Relaxed structures: amorphous SiO2/HfO2 with an oxide layer of 50% La and 50% Yb

Each slab has the added oxide between SiO2 below and HfO2 above. Learned potentials melted, quenched and relaxed it. DFT then relaxed only its middle, for up to 12 steps.

A slab (Hf24La4O108Si24Yb4), relaxed in r2SCAN:
164
Lattice="10.5 0 0 0 10.5 0 0 0 29" pbc="T T F"
O 7.79 6.24 5.122
O 10.41 6.859 5.112
O 4.939 6.402 5.174
O 6.233 4.165 5.347
O 9.533 4.225 5.452
O 2.525 7.428 5.497
O 0.733 9.463 5.483
O 2.498 0.951 5.662
O 7.831 2.153 5.744
Si 6.339 5.727 5.677
Si 9.263 5.832 5.705
O 10.414 1.648 5.769
Si 0.988 7.881 5.832
O 5.089 1.95 5.906
Si 1.001 0.464 6.11
Si 6.422 2.822 6.215
Si 9.294 2.764 6.178
Si 3.802 6.824 6.289
Si 3.625 1.691 6.574
O 2.949 3.075 7.06
O 3.467 5.588 7.322
O 6.349 5.993 7.284
O 9.305 6.053 7.329
O 4.55 7.909 7.254
O 0.857 7.606 7.435
O 0.977 0.293 7.716
O 1.061 4.887 7.672
O 3.947 0.714 7.807
O 9.174 3.035 7.802
O 6.599 3.22 7.802
O 7.126 8.416 7.759
Si 2.572 4.368 7.935
Si 5.906 7.375 7.989
Si 0.24 6.236 8.065
O 9.079 9.995 8.447
O 6.504 0.295 8.552
Si 10.306 0.41 8.805
Si 7.905 3.385 8.779
Si 7.565 9.588 8.778
Si 4.997 0.583 9.092
O 2.541 3.963 9.498
O 10.479 6.42 9.617
O 5.568 7.239 9.551
O 7.86 4.703 9.686
O 8.003 2.103 9.806
O 4.922 1.986 9.928
O 4.774 9.803 10.04
O 10.389 1.317 10.084
O 7.703 9.061 10.271
Si 4.966 8.296 10.665
O 3.426 7.908 10.907
Si 9.058 1.916 11.052
Si 2.55 4.346 11.083
Si 0.531 6.74 11.105
O 0.981 8.293 11.2
Si 7.792 4.389 11.315
O 1.826 5.767 11.295
Si 5.046 2.767 11.357
O 4.176 4.232 11.354
O 6.519 3.408 11.634
O 9.152 3.482 11.592
Si 2.401 8.664 11.921
Yb 7.886 7.872 11.982
O 5.77 8.029 12.025
O 7.432 5.716 12.113
O 9.828 6.648 12.148
O 2.5 10.217 12.146
O 8.778 0.894 12.203
O 1.885 3.406 12.223
O 4.595 1.9 12.576
O 2.572 7.79 13.328
La 5.301 5.492 13.358
Yb 3.079 1.029 13.663
Si 1.721 3.808 13.877
O 8.317 8.391 13.993
O 0.553 4.822 14.221
La 8.492 0.25 14.429
O 3.205 4.343 14.388
Yb 9.8 6.488 14.358
O 1.486 2.319 14.483
Si 3.505 8.085 14.647
O 4.916 7.301 14.719
O 3.707 9.695 14.698
O 5.834 4.163 15.039
O 8.045 5.709 15.109
O 0.194 10.336 15.143
O 4.067 1.746 15.56
O 6.335 0.066 15.694
O 2.595 7.7 15.947
O 8.171 2.213 16.016
Hf 4.138 3.649 16.176
O 10.317 7.347 16.24
Hf 7.449 4.249 16.338
La 7.013 7.823 16.255
Hf 4.421 0.017 16.5
Hf 0.915 9.034 16.495
La 0.589 1.877 16.711
O 2.424 0.073 17.105
O 4.24 5.409 17.224
O 2.438 3.344 17.287
Hf 7.132 1.089 17.432
O 4.809 8.61 17.393
O 7.985 9.773 17.381
O 5.907 3.326 17.532
O 6.84 5.845 17.474
O 9.167 4.258 17.654
O 10.498 10.22 17.779
Hf 3.237 7.041 17.875
Yb 10.27 6.117 18.119
O 5.372 0.501 18.213
O 1.754 8.373 18.336
O 1.827 5.698 18.402
O 8.456 1.651 18.846
O 8.996 7.58 18.756
Hf 5.53 5.082 18.895
O 1.348 1.86 19.052
Hf 8.968 9.422 19.188
Hf 1.779 10.368 19.164
Hf 2.031 3.801 19.283
O 4.784 7.019 19.276
Hf 5.295 9.068 19.437
Hf 8.841 3.434 19.545
O 0.102 4.448 19.875
O 3.821 4.405 19.86
O 7.232 4.526 19.9
O 7.105 9.718 19.945
O 3.619 9.927 19.948
O 0.143 9.939 20.12
O 1.93 3.314 21.616
O 5.428 3.313 21.616
O 8.929 3.314 21.617
O 1.927 8.564 21.617
O 5.429 8.564 21.619
O 8.929 8.564 21.619
O 1.93 0.589 21.812
O 5.432 0.588 21.812
O 8.929 0.588 21.817
O 1.932 5.839 21.809
O 5.429 5.839 21.812
O 8.93 5.837 21.816
Hf 0.181 4.725 22.1
Hf 3.68 4.725 22.101
Hf 7.178 4.725 22.101
Hf 0.18 9.974 22.104
Hf 3.68 9.976 22.101
Hf 7.179 9.975 22.106
Hf 1.931 2.061 23.199
Hf 5.43 2.06 23.199
Hf 8.93 2.06 23.201
Hf 1.931 7.309 23.199
Hf 5.429 7.31 23.202
Hf 8.931 7.309 23.202
O 0.18 0.912 23.626
O 3.681 0.913 23.626
O 7.179 0.912 23.63
O 0.18 3.351 23.57
O 3.679 3.353 23.572
O 7.176 3.352 23.572
O 0.183 6.16 23.625
O 3.68 6.162 23.628
O 7.178 6.163 23.626
O 0.18 8.6 23.574
O 3.676 8.603 23.571
O 7.179 8.602 23.577

A slab (Hf24La4O108Si24Yb4), relaxed in r2SCAN:
164
Lattice="10.5 0 0 0 10.5 0 0 0 29" pbc="T T F"
O 7.074 5.351 5.221
O 8.519 3.264 5.292
O 4.987 6.878 5.38
O 9.658 9.838 5.412
O 0.181 1.954 5.56
O 0.359 4.674 5.572
O 10.15 7.222 5.583
O 5.812 2.971 5.659
O 3.707 4.437 5.695
O 2.232 6.563 5.65
O 7.643 7.976 5.661
Si 7.146 3.866 5.889
Si 6.57 6.749 5.871
Si 9.993 3.36 5.983
Si 3.713 6.039 6.043
Si 9.18 8.419 6.088
Si 0.029 0.477 6.212
Si 0.732 6.16 6.152
O 3.584 1.677 6.304
Si 4.358 3.107 6.393
O 1.559 10.446 6.42
Si 2.772 0.63 7.262
O 7.267 3.893 7.514
O 6.54 6.491 7.459
O 9.819 3.483 7.594
O 3.912 6.239 7.647
O 9.779 0.637 7.656
O 9.44 8.628 7.707
O 0.684 6.24 7.782
O 3.672 9.899 7.864
O 4.418 3.445 7.963
O 2.139 1.494 8.49
Si 8.556 4.02 8.469
Si 5.299 6.483 8.471
Si 9.726 9.904 8.732
O 8.817 5.601 8.792
Si 10.136 6.523 8.981
O 5.181 7.991 9.087
Si 4.224 9.285 9.264
Si 4.419 3.972 9.501
O 5.449 5.256 9.52
O 0.68 10.095 9.491
O 8.386 3.204 9.808
O 4.966 0.108 9.86
Si 1.391 1.021 9.861
O 8.643 9.742 9.893
O 3.038 4.528 10.184
O 10.458 7.315 10.231
O 0.193 1.99 10.343
O 3.067 8.923 10.337
O 4.827 2.679 10.42
Si 4.292 1.208 10.822
O 2.655 1.11 10.913
Si 9.231 2.41 10.921
O 8.288 1.216 11.4
Si 8.278 10.089 11.463
O 6.739 9.607 11.621
Si 3.131 5.186 11.702
O 2.909 6.756 11.675
Si 3.073 8.332 11.86
O 9.419 3.357 12.198
O 4.864 0.894 12.34
O 4.555 4.823 12.342
O 4.534 8.726 12.524
O 1.971 4.48 12.648
Si 5.611 9.924 12.72
O 9.053 9.659 12.786
O 1.994 8.883 12.917
O 0.64 1.94 13.748
Si 9.793 2.799 13.676
La 4.411 3.164 13.781
Si 1.391 4.452 14.177
O 6.222 10.046 14.205
O 10.255 4.24 14.393
O 8.589 2.055 14.453
Hf 2.168 9.199 14.844
Yb 8.816 10.302 14.78
O 1.484 5.873 14.923
O 3.218 0.451 15.016
O 2.313 3.36 14.98
O 0.49 10.299 15.161
O 4.301 5.117 15.347
O 3.761 7.997 15.281
La 6.159 6.994 15.412
Hf 1.507 1.514 15.618
O 5.536 2.577 15.642
O 7.85 5.532 15.725
O 8.367 8.342 15.773
Yb 5.387 0.443 16.047
Yb 9.733 6.521 15.959
Hf 2.992 6.418 16.19
O 1.137 7.886 16.182
La 8.155 3.263 16.561
O 0.02 2.378 16.662
O 7.487 0.459 16.767
O 5.852 9.011 16.967
Yb 4.417 3.675 17.204
O 2.554 2.353 17.38
O 2.183 10.21 17.405
O 10.045 4.935 17.519
O 4.989 6.278 17.469
O 2.477 4.969 17.645
Hf 7.936 9.071 17.716
O 9.852 9.986 17.745
O 4.681 1.381 18.037
Hf 0.996 3.476 18.043
O 9.479 7.488 17.991
O 2.93 7.664 18.008
O 6.34 3.879 18.101
Hf 0.906 8.647 18.096
Hf 4.815 8.31 18.542
O 8.728 2.268 18.801
O 6.841 7.582 18.775
Hf 2.773 0.769 18.92
Hf 6.11 5.659 19.223
Hf 9.842 0.744 19.311
La 6.535 1.671 19.318
O 1.051 1.922 19.34
Hf 9.8 5.942 19.293
Hf 2.788 6.065 19.399
O 0.998 7.132 19.477
O 8.023 10.107 19.627
O 4.339 4.503 19.706
O 4.277 9.886 19.671
O 0.927 4.644 19.773
O 8.019 5.062 19.77
O 1.06 9.903 19.755
O 4.518 6.994 19.961
O 2.714 0.621 21.404
O 6.219 0.618 21.403
O 9.716 0.621 21.407
O 2.713 5.872 21.405
O 6.218 5.868 21.4
O 9.719 5.869 21.401
O 2.717 3.342 21.6
O 6.217 3.341 21.593
O 9.718 3.341 21.602
O 2.716 8.593 21.602
O 6.218 8.59 21.596
O 9.716 8.592 21.597
Hf 0.967 4.457 21.889
Hf 4.467 4.456 21.884
Hf 7.968 4.455 21.883
Hf 0.965 9.708 21.889
Hf 4.467 9.706 21.886
Hf 7.967 9.707 21.887
Hf 2.717 1.869 22.989
Hf 6.217 1.87 22.986
Hf 9.716 1.87 22.993
Hf 2.716 7.12 22.99
Hf 6.217 7.118 22.986
Hf 9.716 7.119 22.986
O 0.966 0.575 23.364
O 4.466 0.573 23.358
O 7.967 0.575 23.363
O 0.967 3.018 23.416
O 4.468 3.015 23.412
O 7.963 3.018 23.413
O 0.964 5.825 23.363
O 4.469 5.822 23.359
O 7.968 5.824 23.356
O 0.964 8.267 23.414
O 4.467 8.264 23.413
O 7.965 8.266 23.414

A slab (Hf24La4O108Si24Yb4), relaxed in r2SCAN:
164
Lattice="10.5 0 0 0 10.5 0 0 0 29" pbc="T T F"
O 1.726 0.815 5.146
O 8.563 4.352 5.2
O 4.494 1.259 5.345
O 8.873 7.211 5.28
O 9.904 9.843 5.268
O 7.326 1.817 5.47
O 9.898 2.016 5.505
O 2.766 3.223 5.528
Si 0.227 0.651 5.809
Si 2.967 1.622 5.839
O 5.592 3.574 5.752
O 6.58 5.995 5.809
Si 8.563 2.838 5.886
Si 8.208 5.837 5.856
Si 5.797 2.002 6.013
O 1.761 5.754 6.032
Si 9.53 8.482 6.095
Si 2.728 4.519 6.481
Si 5.654 4.928 6.617
O 0.451 7.987 6.649
O 4.114 5.325 6.743
Si 1.43 6.865 7.183
O 8.553 8.902 7.309
O 0.432 0.506 7.424
O 2.876 1.287 7.433
O 8.64 5.703 7.427
O 8.455 3.114 7.5
O 5.712 1.647 7.584
O 2.737 7.598 7.814
O 2.188 3.916 7.896
O 6.353 4.644 8.063
Si 7.969 4.474 8.274
Si 1.719 0.686 8.408
O 0.811 6.047 8.435
O 6.681 10.021 8.726
Si 8.082 9.222 8.806
Si 6.066 0.967 9.016
O 1.998 9.778 9.023
Si 1.777 4.919 9.106
Si 3.509 7.194 9.256
O 5.184 7.198 9.303
O 3.137 5.627 9.576
O 9.102 10.21 9.599
O 7.668 7.985 9.749
O 1.616 1.638 9.753
O 8.268 4.42 9.836
O 7.249 1.663 9.91
O 4.801 0.84 10.057
O 9.686 2.231 10.238
O 1.017 4.154 10.289
Si 8.651 1.025 10.491
Si 6.325 7.391 10.451
O 3.024 7.99 10.543
Si 0.681 2.621 10.658
La 2.026 9.822 11.175
Si 7.894 4.811 11.343
O 7.118 6.206 11.266
O 4.486 3.063 11.382
Si 4.693 1.424 11.594
O 5.574 8.056 11.771
O 8.698 0.571 12.027
O 0.915 2.38 12.229
O 9.317 4.736 12.156
O 4.621 5.602 12.2
O 3.336 0.926 12.346
O 6.824 3.962 12.252
Si 5.183 4.095 12.412
O 5.907 1.085 12.576
O 0.996 6.291 12.664
Si 4.716 7.116 12.82
O 3.233 7.754 13.121
O 0.855 8.911 13.236
Si 10.294 5.358 13.259
Si 1.68 7.536 13.497
Yb 7.477 0.406 13.67
La 2.349 2.562 13.86
O 4.72 3.595 13.893
O 9.351 6.269 14.248
O 5.388 7.026 14.298
O 0.551 4.522 14.48
O 7.29 8.964 14.513
Yb 7.325 6.555 15.025
O 1.522 7.332 15.127
O 1.782 0.804 15.305
La 0.194 9.651 15.376
O 8.867 0.715 15.511
O 6.103 0.779 15.615
Yb 5.717 3.007 15.657
Hf 0.142 6.049 15.922
Hf 5.801 9.224 15.859
O 7.109 4.591 15.969
O 9.39 7.596 16.422
O 3.763 3.163 16.495
O 6.564 7.586 16.723
O 4.008 9.044 16.833
Hf 8.041 0.888 17.266
La 2.763 0.913 17.355
O 9.955 5.106 17.476
O 1.687 6.134 17.582
O 1.502 9.257 17.626
O 6.657 2.444 17.655
O 6.766 9.772 17.676
O 1.483 2.865 17.758
Hf 2.924 4.315 17.935
Yb 8.092 4.172 17.969
O 4.25 5.961 18.024
Hf 3.004 7.732 18.023
Hf 8.156 8.057 17.986
O 9.295 9.925 18.093
O 9.24 2.201 18.166
O 7.561 6.153 18.415
O 4.451 0.743 19.04
O 4.038 3.492 19.241
Hf 0.282 2.724 19.323
Hf 0.208 5.885 19.297
Hf 5.809 6.257 19.312
O 9.715 7.668 19.293
Hf 0.383 9.396 19.281
Hf 5.637 2.433 19.41
O 4.444 8.039 19.394
Hf 5.617 9.694 19.407
O 1.189 0.806 19.647
O 6.602 4.289 19.758
O 9.556 4.325 19.777
O 1.647 4.44 19.763
O 1.745 7.818 19.756
O 6.929 8.034 19.809
O 6.92 0.794 19.875
O 0.454 2.589 21.444
O 0.452 6.09 21.445
O 0.452 9.589 21.445
O 5.704 2.589 21.45
O 5.702 6.091 21.45
O 5.701 9.59 21.451
O 2.983 2.59 21.644
O 8.231 2.591 21.648
O 2.981 6.089 21.644
O 8.229 6.093 21.648
O 2.98 9.59 21.645
O 8.229 9.591 21.648
Hf 1.869 0.84 21.928
Hf 7.118 0.841 21.936
Hf 1.87 4.338 21.929
Hf 7.12 4.341 21.934
Hf 1.868 7.84 21.929
Hf 7.116 7.841 21.938
Hf 4.455 2.589 23.034
Hf 9.707 2.59 23.032
Hf 4.452 6.088 23.035
Hf 9.705 6.09 23.032
Hf 4.452 9.589 23.035
Hf 9.705 9.59 23.032
O 0.5 0.841 23.4
O 5.749 0.839 23.407
O 0.501 4.338 23.4
O 5.749 4.339 23.405
O 0.5 7.84 23.403
O 5.748 7.84 23.41
O 3.308 0.841 23.457
O 8.56 0.841 23.461
O 3.309 4.34 23.459
O 8.561 4.343 23.46
O 3.307 7.84 23.456
O 8.56 7.842 23.461

A slab (Hf24La4O108Si24Yb4), relaxed in r2SCAN:
164
Lattice="10.5 0 0 0 10.5 0 0 0 29" pbc="T T F"
O 9.453 1.031 5.145
O 0.976 9.902 5.137
O 2.692 1.472 5.158
O 9.105 8.671 5.344
O 3.424 9.337 5.33
O 3.265 4.152 5.38
O 4.354 6.725 5.403
O 8.498 3.562 5.527
Si 9.963 10.041 5.657
O 0.69 3.065 5.776
O 5.934 4.643 5.815
Si 2.359 10.477 5.752
Si 9.647 2.476 5.94
Si 2.338 2.895 5.908
O 8.193 6.123 5.871
Si 4.397 5.188 6.018
Si 4.208 8.184 6.15
Si 7.524 4.675 6.255
O 5.645 8.907 6.429
Si 8.807 7.499 6.477
O 10.143 7.243 7.34
O 9.979 10.101 7.279
O 2.252 0.192 7.384
O 9.347 2.107 7.503
O 2.799 2.696 7.464
O 3.351 7.867 7.503
O 7.481 0.161 7.631
O 3.961 5.355 7.587
O 7.769 8.031 7.584
Si 6.704 9.219 7.614
O 7.533 4.379 7.841
Si 9.003 0.622 8.06
Si 2.952 1.328 8.329
Si 3.072 6.487 8.339
O 1.5 6.109 8.472
O 4.458 0.77 8.593
Si 0.004 6.55 8.717
O 9.803 5.1 8.771
O 5.771 9.103 8.941
Si 8.312 4.748 9.224
O 9.101 0.424 9.668
O 2.164 1.555 9.721
Si 5.171 10.366 9.76
O 7.687 6.078 9.913
O 3.492 6.651 9.887
O 10.36 7.438 10.029
O 6.557 0.571 10.414
O 8.491 3.613 10.373
O 7.856 8.731 10.546
Si 8.018 10.339 10.731
Si 7.348 7.248 10.963
O 5.743 7.157 11.124
O 4.364 10.129 11.102
Si 1.684 1.821 11.235
Si 4.353 6.383 11.229
O 0.148 2.318 11.278
O 4.511 4.774 11.447
Si 9.597 3.529 11.595
La 1.1 7.039 11.799
O 0.005 4.852 11.947
O 1.792 0.403 12.041
O 2.613 2.941 11.98
O 8.19 0.205 12.287
O 3.438 6.987 12.414
Si 3.971 3.647 12.522
O 7.943 6.975 12.467
Yb 5.706 0.425 12.633
O 5.17 2.555 12.671
O 8.785 3.34 13.002
O 6.184 8.883 13.42
Si 2.159 10.483 13.564
O 0.132 6.786 13.811
Si 7.258 7.69 13.814
O 1.779 8.917 13.857
O 3.746 0.135 13.981
O 3.885 4.402 13.969
La 6.501 3.93 14.223
Yb 10.029 4.795 14.187
La 4.202 7.954 14.439
La 8.696 0.148 14.547
O 1.117 0.886 14.458
O 6.326 6.522 14.491
O 6.599 1.018 14.627
O 8.443 8.403 14.663
O 0.991 3.82 15.328
Hf 0.725 7.752 15.38
O 8.506 3.992 15.479
O 2.467 6.797 15.626
Yb 4.797 1.064 15.871
Hf 1.275 2.008 16.038
O 3.136 2.429 16.002
Yb 3.029 4.63 16
O 5.637 3.13 16.165
O 0.022 9.525 16.212
O 10.227 6.33 16.405
O 4.507 9.406 16.506
O 9.954 1.635 17.03
Hf 8.668 3.219 17.195
O 1.845 0.916 17.822
O 7.397 1.763 17.82
O 1.656 4.71 17.856
O 4.657 1.338 18.042
O 7.138 4.474 17.962
O 4.147 4.611 17.959
Si 4.772 8.806 17.983
Hf 0.318 10.115 18.045
O 6.364 8.476 18.117
Hf 5.508 3.175 18.189
Hf 0.277 6.085 18.223
O 1.017 8.143 18.186
O 3.893 7.464 18.345
O 9.621 4.307 18.638
O 9.066 10.003 19.084
O 9.086 6.785 19.211
O 3.995 9.708 19.208
Hf 3.123 1.189 19.423
Hf 2.797 4.422 19.503
Hf 7.692 8.235 19.515
Hf 7.784 1.021 19.592
Hf 7.984 5 19.62
Hf 2.521 8.212 19.556
O 4.179 2.934 19.847
O 1.674 2.844 20.007
O 1.697 6.325 19.997
O 1.535 10.01 19.989
O 7.024 2.978 20.055
O 6.728 6.521 20.098
O 6.7 10.022 20.113
O 2.778 1.21 21.678
O 8.029 1.209 21.68
O 2.778 4.703 21.676
O 8.027 4.705 21.681
O 2.776 8.208 21.674
O 8.026 8.207 21.679
O 0.25 1.212 21.874
O 5.5 1.204 21.868
O 0.248 4.707 21.872
O 5.5 4.701 21.873
O 0.248 8.208 21.874
O 5.498 8.203 21.87
Hf 1.368 2.96 22.162
Hf 6.618 2.954 22.161
Hf 1.363 6.457 22.158
Hf 6.614 6.453 22.162
Hf 1.364 9.96 22.16
Hf 6.615 9.955 22.161
Hf 4.032 1.203 23.262
Hf 9.281 1.209 23.265
Hf 4.029 4.701 23.262
Hf 9.28 4.706 23.265
Hf 4.027 8.203 23.259
Hf 9.277 8.206 23.264
O 2.737 2.958 23.637
O 7.986 2.957 23.638
O 2.733 6.458 23.629
O 7.982 6.46 23.636
O 2.734 9.954 23.633
O 7.984 9.957 23.636
O 5.179 2.95 23.687
O 10.429 2.96 23.691
O 5.174 6.451 23.685
O 10.425 6.456 23.687
O 5.176 9.953 23.683
O 10.425 9.959 23.686

A slab (Hf24La4O108Si24Yb4), relaxed in r2SCAN:
164
Lattice="10.5 0 0 0 10.5 0 0 0 29" pbc="T T F"
O 9.097 1.572 5.029
O 8.231 4.339 5.117
O 7.171 6.848 5.119
O 8.261 9.441 5.174
O 0.413 10.182 5.418
Si 9.341 0.075 5.68
Si 8.939 3.014 5.82
O 5.529 4.785 5.789
Si 7.1 5.345 5.799
Si 7.196 8.347 5.806
O 5.653 8.899 5.824
O 3.192 10.084 5.77
O 5.599 0.946 6.003
O 2.897 3.779 6.242
O 10.487 3.394 6.331
Si 4.717 10.113 6.389
Si 1.708 10.411 6.401
O 1.726 1.472 6.84
O 7.702 2.66 6.844
Si 4.393 4.19 6.847
Si 1.526 3.075 6.905
Si 6.295 1.896 7.141
O 9.164 0.213 7.297
O 7.702 8.119 7.336
O 7.541 5.536 7.359
O 5.116 2.912 7.543
O 1.435 9.415 7.658
O 4.487 10.1 7.999
O 4.138 5.215 8.08
O 6.744 0.899 8.333
Si 7.386 6.855 8.302
O 1.603 3.578 8.438
Si 8.28 0.438 8.618
O 5.848 6.997 8.801
Si 1.482 9.246 9.289
Si 4.982 5.74 9.377
O 8.901 1.597 9.539
O 8.083 9.62 9.541
O 8.367 6.725 9.561
Si 4.402 10.29 9.589
O 1.01 7.752 9.722
O 6.136 4.631 9.759
O 2.989 9.52 9.927
Si 1.759 3.685 10.031
O 0.558 10.404 9.95
O 4.383 1.27 10.249
O 1.035 5.093 10.393
O 3.32 3.615 10.461
O 5.54 9.482 10.462
O 1.11 2.383 10.727
O 4.176 6.291 10.654
Si 0.86 6.622 10.914
Si 7.124 9.577 10.852
Si 8.465 1.689 11.098
Si 0.69 0.911 11.241
Si 6.769 4.22 11.202
Si 8.309 6.829 11.181
O 8.035 3.211 11.291
Si 4.173 2.541 11.361
O 7.318 0.573 11.551
O 9.876 6.775 11.61
O 7.604 8.244 11.638
O 5.576 3.312 11.821
O 7.381 5.627 11.8
O 9.731 1.198 11.955
O 2.03 6.893 11.991
Si 3.598 6.37 12.211
O 1.451 0.176 12.42
O 3.631 1.968 12.725
La 3.64 9.835 12.739
O 3.761 5.007 12.965
O 4.225 7.523 13.144
O 5.344 0.079 13.954
Yb 7.2 0.979 14.357
O 6.817 3.371 14.411
Yb 4.74 3.839 14.4
O 8.472 9.785 14.386
La 0.148 0.164 14.559
O 9.111 1.981 14.83
O 2.936 9.371 14.847
O 2.286 4.453 15.381
Yb 3.723 7.358 15.39
O 9.165 5.35 15.554
Hf 8.368 3.561 15.671
La 8.486 7.937 15.669
Yb 4.391 0.104 15.833
O 1.195 1.872 15.844
O 3.829 2.328 15.779
O 5.161 5.514 15.78
O 0.171 8.723 15.791
Si 2.362 2.979 15.996
O 6.335 1.369 16.237
O 5.191 8.53 16.22
La 0.555 5.343 17.066
O 9.791 3.257 17.38
O 2.216 7.341 17.352
O 7.265 3.643 17.479
O 10.003 0.069 17.59
O 2.061 3.265 17.625
Hf 5.995 5.365 17.59
O 7.26 7.006 17.622
O 9.864 7.217 17.614
O 7.519 9.754 17.568
O 2.073 0.033 17.691
Hf 0.64 8.848 17.778
O 4.917 0.087 17.93
Hf 0.574 1.69 17.98
Hf 5.814 2.002 18.046
Hf 5.875 8.667 18.129
O 4.785 3.844 18.219
O 4.785 6.686 18.361
Hf 8.565 10.394 19.144
Hf 8.592 3.561 19.175
O 9.691 5.219 19.238
Hf 8.6 6.975 19.227
Hf 3.08 7.163 19.224
Hf 3.314 0.023 19.264
Hf 3.158 3.427 19.309
O 9.639 1.777 19.43
O 9.714 8.787 19.422
O 7.129 1.735 19.506
O 4.331 1.788 19.512
O 4.335 8.797 19.501
O 7.131 5.231 19.612
O 2.249 5.285 19.584
O 1.829 8.758 19.64
O 1.821 1.793 19.678
O 7.157 8.674 19.767
O 3.04 0.006 21.322
O 8.292 0.014 21.328
O 3.042 3.51 21.323
O 8.293 3.504 21.328
O 3.042 7.008 21.327
O 8.291 7.008 21.327
O 0.513 0.008 21.517
O 5.764 0.01 21.517
O 0.515 3.51 21.519
O 5.764 3.507 21.521
O 0.513 7.009 21.521
O 5.765 7.008 21.522
Hf 1.629 1.759 21.803
Hf 6.882 1.759 21.814
Hf 1.63 5.26 21.809
Hf 6.879 5.257 21.811
Hf 1.629 8.759 21.807
Hf 6.879 8.76 21.809
Hf 4.293 0.007 22.907
Hf 9.545 0.008 22.912
Hf 4.292 3.506 22.91
Hf 9.545 3.507 22.912
Hf 4.294 7.007 22.911
Hf 9.544 7.008 22.911
O 0.193 1.757 23.332
O 2.999 1.759 23.277
O 5.44 1.756 23.336
O 8.25 1.761 23.291
O 0.191 5.258 23.335
O 2.999 5.259 23.284
O 5.44 5.257 23.335
O 8.25 5.26 23.284
O 0.191 8.759 23.335
O 2.999 8.762 23.282
O 5.44 8.758 23.333
O 8.249 8.762 23.282

A slab (Hf24La4O108Si24Yb4), relaxed in r2SCAN:
164
Lattice="10.5 0 0 0 10.5 0 0 0 29" pbc="T T F"
O 8.393 4.509 5.042
O 8.244 7.063 5.032
O 7.973 9.884 5.117
O 0.347 5.81 5.253
O 7.394 2.097 5.384
O 5.726 4.216 5.517
O 3.001 4.612 5.546
Si 9.213 5.822 5.568
O 9.852 1.128 5.72
Si 7.237 3.66 5.821
Si 8.248 0.815 5.893
Si 8.273 8.459 5.873
O 0.649 3.451 5.964
Si 1.443 4.853 6.056
O 4.195 2.248 6.153
Si 4.308 3.884 6.24
O 9.821 8.393 6.31
Si 0.405 1.994 6.6
O 1.873 1.411 6.851
O 1.326 9.439 7.12
Si 3.43 1.327 7.241
O 9.158 5.789 7.195
O 7.431 8.527 7.289
O 3.8 10.243 7.345
O 7.784 0.582 7.446
O 7.485 3.846 7.433
O 1.698 5.361 7.587
Si 0.031 8.687 7.713
O 4.382 4.26 7.844
O 3.086 7.684 7.907
O 10.147 2.132 7.996
Si 2.68 9.255 7.968
Si 8.338 4.94 8.291
Si 7.905 9.722 8.327
Si 1.965 6.646 8.526
O 0.535 7.417 8.583
O 3.798 1.893 8.713
O 9.495 9.501 8.657
O 1.752 3.416 9.044
Si 3.395 3.441 8.979
O 9.584 4.285 9.181
Si 0.134 3.035 9.254
O 7.536 5.744 9.443
O 2.59 9.604 9.552
O 7.056 9.896 9.676
O 2.388 6.12 9.949
O 3.724 3.961 10.527
O 0.007 2.267 10.64
O 4.389 7.965 10.716
Si 3.57 9.394 10.843
Si 6.353 0.25 10.865
O 6.503 1.845 10.873
O 4.757 10.497 10.864
Si 2.631 5.085 11.135
Si 7.517 5.76 11.091
O 5.869 5.844 11.42
O 7.819 4.304 11.776
O 8.272 6.945 11.831
O 1.327 4.654 11.916
Si 4.78 6.96 11.903
O 3.463 5.989 12.246
O 2.711 9.444 12.162
La 5.728 3.349 12.272
O 7.014 10.193 12.291
La 9.86 3.034 12.554
O 5.226 7.698 13.243
Yb 9.081 7.204 13.722
O 0.591 7.798 13.678
Si 7.137 0.327 13.766
O 0.172 0.834 13.778
O 7.097 1.944 13.776
Yb 1.563 5.913 13.795
Yb 1.659 9.716 13.879
O 3.626 3.738 14.018
O 9.83 5.246 13.958
O 1.117 3.493 14.315
O 2.913 1.171 14.412
Si 2.515 2.726 14.613
O 8.508 10.324 14.567
O 5.997 10.207 14.802
O 3.216 6.341 15.117
Hf 4.622 7.609 15.12
Si 9.874 0.69 15.237
O 3.398 9.238 15.271
O 9.501 2.36 15.362
O 5.724 5.83 15.438
O 7.891 7.374 15.558
Hf 10.185 4.272 15.719
Hf 4.372 0.514 15.799
O 5.016 2.406 15.775
O 0.491 9.997 15.861
O 0.858 5.963 15.955
Yb 4.173 4.556 16.052
O 8.266 4.622 16.171
O 2.455 2.879 16.307
La 7.199 2.571 16.403
La 7.548 9.359 16.705
O 9.086 0.604 16.896
Hf 7.077 6.05 16.921
O 5.161 7.922 17.131
O 3.086 0.465 17.433
O 5.893 0.525 17.421
Si 2.359 1.953 17.687
O 0.32 4.333 17.716
O 5.739 4.451 17.66
Hf 1.222 9.568 17.707
O 0.883 1.28 17.787
Hf 1.319 6.19 17.83
O 10.433 7.924 17.918
O 3.153 5.399 17.998
O 7.376 7.711 18.215
O 2.541 8.113 18.379
O 8.359 2.677 18.63
O 8.373 5.513 18.616
Hf 9.593 1.121 18.841
O 3.069 2.832 18.801
Hf 4.484 7.901 18.998
O 8.011 10.383 19.226
Hf 9.617 4.105 19.329
Hf 4.459 4.257 19.256
Hf 8.892 7.264 19.33
Hf 6.212 0.69 19.361
O 0.321 10.006 19.515
O 0.268 5.985 19.736
O 5.567 2.569 19.784
O 5.088 6.196 19.776
O 0.213 2.492 19.924
O 5.314 9.514 19.931
O 7.526 6.969 20.886
O 9.761 7.966 21.094
O 9.242 4.02 21.314
O 4.055 4.326 21.405
O 6.686 0.945 21.514
O 9.393 1.049 21.542
O 6.583 4.391 21.523
O 4.122 7.796 21.529
Hf 10.48 9.856 21.479
O 4.072 0.946 21.564
O 1.301 4.419 21.747
Hf 0.631 6.415 21.73
Hf 5.562 2.673 21.9
Hf 5.668 6.206 21.93
Hf 0.23 2.617 22.007
O 1.373 0.76 22.072
Hf 5.469 9.885 22.243
O 1.394 8.364 22.277
Hf 8.244 7.627 22.602
O 6.268 8.154 22.732
Hf 8.155 4.319 22.926
O 9.547 6.052 22.938
Hf 2.849 4.422 23.05
O 8.983 9.527 23.041
Hf 8.023 1.006 23.078
Hf 2.948 1.142 23.211
Hf 3.089 7.768 23.187
O 4.196 2.743 23.441
O 6.916 2.758 23.409
O 4.274 6.034 23.449
O 7.117 5.993 23.428
O 1.819 6.177 23.491
O 9.392 2.676 23.56
O 1.718 2.752 23.613
O 3.65 9.723 23.636
O 6.406 0.063 23.818
